Relaxed structures: Fm-3m NaBr(100) on R-3m RbYS2(0001)

5 cells of NaBr(100) on 6 of RbYS2(0001), with [011] along [11-20]; the film is strained by +1.0% and −2.8% in the plane and +0.6% along its normal. The learned potential PET-MAD placed the film on the substrate, for up to three pairs of terminations. DFT then relaxed up to 6 Å on each side of the interface, with the rest of the substrate held and the rest of the film rigid, and the same atoms of each slab alone.

The interface (35 Br, 35 Na, 18 Rb, 36 S and 18 Y atoms), relaxed in r2SCAN+rVV10:
142
Lattice="-2.0237 3.5052 0 -18.2137 -10.5157 0 0 0 57.6" pbc="T T F"
Rb -16.216 -7.026 7.254
Rb -10.145 -3.521 7.254
Rb -4.074 -0.015 7.254
S -18.21 -8.174 9.326
S -14.178 -8.184 9.302
S -12.139 -4.669 9.326
S -8.107 -4.678 9.302
S -6.068 -1.164 9.326
S -2.036 -1.173 9.302
Y -16.213 -9.359 10.803
Y -10.142 -5.854 10.803
Y -14.154 -5.836 10.759
Y -8.083 -2.331 10.759
Y -4.071 -2.348 10.803
Y -2.012 1.175 10.759
S -16.178 -7.001 12.266
S -12.159 -7.017 12.265
S -10.107 -3.496 12.266
S -6.088 -3.512 12.265
S -4.036 0.01 12.266
S -0.017 -0.007 12.265
Rb -18.214 -8.179 14.575
Rb -14.166 -8.179 14.575
Rb -12.142 -4.674 14.575
Rb -8.095 -4.674 14.575
Rb -6.071 -1.168 14.575
Rb -2.024 -1.168 14.575
S -16.19 -9.347 16.907
S -14.166 -5.842 16.907
S -10.119 -5.842 16.907
S -8.095 -2.337 16.907
S -4.048 -2.337 16.907
S -2.024 1.168 16.907
Y -16.19 -7.011 18.383
Y -12.142 -7.011 18.383
Y -10.119 -3.505 18.383
Y -6.071 -3.505 18.383
Y -4.048 0 18.383
Y 0 0 18.383
S -18.214 -8.179 19.859
S -14.166 -8.179 19.859
S -12.142 -4.674 19.859
S -8.095 -4.674 19.859
S -6.071 -1.168 19.859
S -2.024 -1.168 19.859
Rb -16.19 -9.347 22.191
Rb -14.166 -5.842 22.191
Rb -10.119 -5.842 22.191
Rb -8.095 -2.337 22.191
Rb -4.048 -2.337 22.191
Rb -2.024 1.168 22.191
S -16.198 -7.011 24.511
S -12.133 -7.002 24.515
S -10.122 -3.504 24.536
S -6.067 -3.5 24.536
S -4.071 -0.011 24.521
S 0 0.004 24.495
Y -18.243 -8.191 25.983
Y -14.151 -8.166 25.974
Y -12.166 -4.684 26.01
Y -8.079 -4.661 26.003
Y -6.095 -1.179 26.026
Y -2.009 -1.157 25.972
S -16.207 -9.351 27.442
S -2.023 1.173 27.444
S -14.172 -5.842 27.468
S -10.127 -5.844 27.47
S -8.096 -2.334 27.51
S -4.046 -2.333 27.485
Rb -16.211 -7.012 29.424
Rb -10.141 -3.516 29.474
Rb -4.012 0.023 29.462
Na -7.114 -1.691 32.15
Br -7.962 -4.518 32.404
Br -4.231 -2.364 32.403
Br -15.199 -8.704 32.455
Br -11.508 -6.561 32.519
Na -14.303 -5.84 32.507
Br -0.682 -0.309 32.533
Na -18.118 -8.042 32.559
Na -10.772 -3.798 32.776
Na -3.447 0.432 32.779
Na -7.885 -4.467 35.439
Na -4.32 -2.408 35.432
Br -7.114 -1.685 35.388
Na -15.202 -8.692 35.45
Br -18.037 -7.992 35.487
Na -11.569 -6.594 35.48
Br -14.397 -5.891 35.469
Na -0.635 -0.281 35.492
Br -10.739 -3.778 35.571
Br -3.49 0.408 35.573
Br -15.208 -8.694 38.449
Na -18.041 -7.993 38.449
Br -11.565 -6.591 38.449
Na -14.399 -5.89 38.449
Br -7.923 -4.488 38.449
Na -10.756 -3.787 38.449
Br -4.28 -2.385 38.449
Na -7.113 -1.684 38.449
Br -0.637 -0.282 38.449
Na -3.471 0.419 38.449
Na -15.208 -8.694 41.411
Br -18.041 -7.993 41.411
Na -11.565 -6.591 41.411
Br -14.399 -5.89 41.411
Na -7.923 -4.488 41.411
Br -10.756 -3.787 41.411
Na -4.28 -2.385 41.411
Br -7.113 -1.684 41.411
Na -0.637 -0.282 41.411
Br -3.471 0.419 41.411
Br -15.208 -8.694 44.372
Na -18.041 -7.993 44.372
Br -11.565 -6.591 44.372
Na -14.399 -5.89 44.372
Br -7.923 -4.488 44.372
Na -10.756 -3.787 44.372
Br -4.28 -2.385 44.372
Na -7.113 -1.684 44.372
Br -0.637 -0.282 44.372
Na -3.471 0.419 44.372
Br -18.038 -7.996 47.315
Br -14.395 -5.893 47.315
Br -10.753 -3.79 47.315
Br -7.11 -1.687 47.315
Br -3.467 0.416 47.315
Na -15.197 -8.692 47.352
Na -11.554 -6.588 47.352
Na -7.911 -4.485 47.352
Na -4.269 -2.382 47.352
Na -0.626 -0.279 47.352
Na -18.034 -7.995 50.222
Na -14.392 -5.892 50.222
Na -10.749 -3.789 50.222
Na -7.106 -1.686 50.222
Na -3.463 0.417 50.222
Br -15.202 -8.699 50.359
Br -11.559 -6.596 50.359
Br -7.917 -4.493 50.359
Br -4.274 -2.39 50.359
Br -0.631 -0.287 50.359

The strained slab of Fm-3m NaBr(100) alone (35 Br and 35 Na atoms), relaxed in r2SCAN+rVV10:
70
Lattice="-2.0237 3.5052 0 -18.2137 -10.5157 0 0 0 32" pbc="T T F"
Br -15.223 -8.69 7.055
Br -11.58 -6.587 7.058
Br -7.936 -4.484 7.057
Br -4.296 -2.381 7.057
Br -0.652 -0.278 7.056
Na -18.056 -7.988 7.194
Na -14.413 -5.884 7.193
Na -10.771 -3.783 7.199
Na -7.128 -1.678 7.195
Na -3.483 0.425 7.202
Na -15.225 -8.687 10.049
Br -18.059 -7.986 10.096
Na -11.585 -6.586 10.057
Br -14.42 -5.886 10.096
Na -7.937 -4.481 10.051
Br -10.775 -3.782 10.094
Na -4.3 -2.382 10.051
Br -7.133 -1.68 10.096
Na -0.653 -0.274 10.054
Br -3.491 0.423 10.094
Br -15.231 -8.686 13.036
Na -18.064 -7.985 13.036
Br -11.588 -6.583 13.036
Na -14.421 -5.882 13.036
Br -7.945 -4.48 13.036
Na -10.779 -3.779 13.036
Br -4.303 -2.377 13.036
Na -7.136 -1.675 13.036
Br -0.66 -0.273 13.036
Na -3.493 0.428 13.036
Na -15.231 -8.686 15.997
Br -18.064 -7.985 15.997
Na -11.588 -6.583 15.997
Br -14.421 -5.882 15.997
Na -7.945 -4.48 15.997
Br -10.779 -3.779 15.997
Na -4.303 -2.377 15.997
Br -7.136 -1.675 15.997
Na -0.66 -0.273 15.997
Br -3.493 0.428 15.997
Br -15.231 -8.686 18.958
Na -18.064 -7.985 18.958
Br -11.588 -6.583 18.958
Na -14.421 -5.882 18.958
Br -7.945 -4.48 18.958
Na -10.779 -3.779 18.958
Br -4.303 -2.377 18.958
Na -7.136 -1.675 18.958
Br -0.66 -0.273 18.958
Na -3.493 0.428 18.958
Na -15.219 -8.683 21.939
Br -18.061 -7.987 21.902
Na -11.577 -6.58 21.939
Br -14.418 -5.884 21.902
Na -7.934 -4.477 21.939
Br -10.775 -3.781 21.902
Na -4.291 -2.374 21.939
Br -7.133 -1.678 21.902
Na -0.648 -0.27 21.939
Br -3.49 0.425 21.902
Na -18.057 -7.987 24.808
Na -14.414 -5.884 24.808
Na -10.772 -3.781 24.808
Na -7.129 -1.677 24.808
Na -3.486 0.426 24.808
Br -15.225 -8.691 24.945
Br -11.582 -6.587 24.945
Br -7.939 -4.484 24.945
Br -4.297 -2.381 24.945
Br -0.654 -0.278 24.945
